Relaxed point defects in Bi2SbTe (R-3m)

Each is one defect in a periodic cell, named by the atoms that it adds and removes. Nearby atoms may have rearranged, and its site needn't be the most stable one. Unless it was free, the lattice is the bulk crystal's, which may come from another functional.

One Te vacancy (Bi24Sb12Te11), relaxed in r2SCAN+rVV10:
47
Lattice="-11.1681 1.2896 7.4843 2.2336 1.2896 -14.9686 -4.4672 -10.3166 7.4843" pbc="T T T"
Sb 2.192 1.266 -14.852
Te -0.036 -0.021 -11.209
Bi 0.051 -2.547 -9.264
Bi -2.18 1.318 -9.264
Sb -4.436 -5.157 -7.478
Sb -6.684 -1.263 -7.478
Sb -2.198 -1.269 -7.41
Bi -6.564 -3.79 -5.869
Bi -4.423 -7.704 -5.768
Bi -8.883 0.022 -5.768
Bi -2.196 -3.847 -5.714
Bi -4.429 0.021 -5.714
Bi 0.047 0.027 -5.615
Te -2.235 -6.446 -3.742
Te -4.467 -2.579 -3.742
Te -6.7 1.288 -3.742
Te -6.811 -6.495 -3.642
Te -9.03 -2.651 -3.642
Bi -8.982 -5.185 -1.869
Bi -4.505 -5.179 -1.771
Bi -6.738 -1.312 -1.771
Bi -2.37 -1.368 -1.615
Sb -6.737 -3.89 -0.074
Sb -8.974 -7.755 0.011
Sb -4.427 -7.72 -0.011
Sb -11.203 -3.894 0.011
Sb -2.251 -3.895 -0.006
Sb -8.899 0.026 -0.011
Sb -4.499 -0.002 -0.006
Bi -6.754 -6.476 1.779
Bi -11.166 -6.447 1.771
Bi -8.986 -2.611 1.779
Bi -4.548 -2.626 1.88
Te -6.59 -8.98 3.642
Te -11.072 -1.217 3.642
Te -8.898 -5.138 3.725
Te -4.536 -5.039 3.742
Te -6.632 -1.409 3.742
Bi -3.742 -8.123 5.07
Bi -8.906 0.82 5.07
Bi -6.62 -3.822 5.604
Bi -13.404 -7.739 5.713
Bi -8.979 -7.771 5.768
Bi -11.219 -3.89 5.768
Sb -11.127 -6.424 7.368
Bi -11.893 -8.642 9.898
Bi -13.431 -5.979 9.898
